Relaxed crystal structures

TiTaC (Imma), relaxed in r2SCAN:
{"group": "Imma", "cell": {"a": 6.3, "b": 6.309, "c": 8.114}, "sites": [["Ta", "8i", 0.2373, 0.25, -0.0095], ["Ti", "8h", 0, 0.0177, 0.2601], ["C", "4a", 0, 0, 0], ["C", "4c", 0.25, 0.25, 0.25]]}

HfTiC2 (R-3m), relaxed in r2SCAN:
{"group": "R-3m", "cell": {"a": 3.182, "c": 15.513}, "sites": [["Ti", "3a", 0, 0, 0], ["Hf", "3b", 0, 0, 0.5], ["C", "6c", 0, 0, 0.254]]}

HfTi4C5 (I4/mmm), relaxed in r2SCAN:
{"group": "I4/mmm", "cell": {"a": 3.118, "c": 21.936}, "sites": [["Hf", "2a", 0, 0, 0], ["Ti", "4e", 0, 0, 0.2012], ["Ti", "4e", 0, 0, 0.3963], ["C", "2b", 0, 0, 0.5], ["C", "4e", 0, 0, 0.104], ["C", "4e", 0, 0, 0.2991]]}

TiV2C (P4/nmm), relaxed in r2SCAN:
{"group": "P4/nmm", "origin": 2, "cell": {"a": 3.055, "c": 10.478}, "sites": [["C", "2c", 0.25, 0.25, 0.1045], ["V", "2c", 0.25, 0.25, 0.2943], ["V", "2c", 0.25, 0.25, 0.57], ["Ti", "2c", 0.25, 0.25, 0.902]]}

TiW2C (P4/nmm), relaxed in PBEsol:
{"group": "P4/nmm", "origin": 2, "cell": {"a": 3.141, "c": 10.694}, "sites": [["C", "2c", 0.25, 0.25, 0.0971], ["W", "2c", 0.25, 0.25, 0.2865], ["W", "2c", 0.25, 0.25, 0.5786], ["Ti", "2c", 0.25, 0.25, 0.9049]]}

TiTa2C (P4/nmm), relaxed in PBEsol:
{"group": "P4/nmm", "origin": 2, "cell": {"a": 3.137, "c": 11.534}, "sites": [["C", "2c", 0.25, 0.25, 0.0937], ["Ta", "2c", 0.25, 0.25, 0.2748], ["Ta", "2c", 0.25, 0.25, 0.5733], ["Ti", "2c", 0.25, 0.25, 0.9136]]}

ScTi2C3 (I4/mmm), relaxed in r2SCAN:
{"group": "I4/mmm", "cell": {"a": 3.14, "c": 13.274}, "sites": [["Sc", "2a", 0, 0, 0], ["Ti", "4e", 0, 0, 0.3315], ["C", "2b", 0, 0, 0.5], ["C", "4e", 0, 0, 0.1718]]}

Ti3V5C3 (P4/mmm), relaxed in r2SCAN:
{"group": "P4/mmm", "cell": {"a": 3.056, "c": 14.133}, "sites": [["Ti", "1a", 0, 0, 0], ["C", "1c", 0.5, 0.5, 0], ["C", "2g", 0, 0, 0.1555], ["Ti", "2h", 0.5, 0.5, 0.1476], ["V", "2g", 0, 0, 0.2964], ["V", "2h", 0.5, 0.5, 0.3953], ["V", "1b", 0, 0, 0.5]]}

TiWC2 (P4/mmm), relaxed in PBEsol:
{"group": "P4/mmm", "cell": {"a": 3.052, "c": 4.288}, "sites": [["Ti", "1a", 0, 0, 0], ["W", "1d", 0.5, 0.5, 0.5], ["C", "1c", 0.5, 0.5, 0], ["C", "1b", 0, 0, 0.5]]}

Ti3Mo5C3 (P4/mmm), relaxed in r2SCAN:
{"group": "P4/mmm", "cell": {"a": 3.124, "c": 14.549}, "sites": [["Ti", "1a", 0, 0, 0], ["C", "1c", 0.5, 0.5, 0], ["C", "2g", 0, 0, 0.1478], ["Ti", "2h", 0.5, 0.5, 0.1418], ["Mo", "2g", 0, 0, 0.2874], ["Mo", "2h", 0.5, 0.5, 0.3892], ["Mo", "1b", 0, 0, 0.5]]}
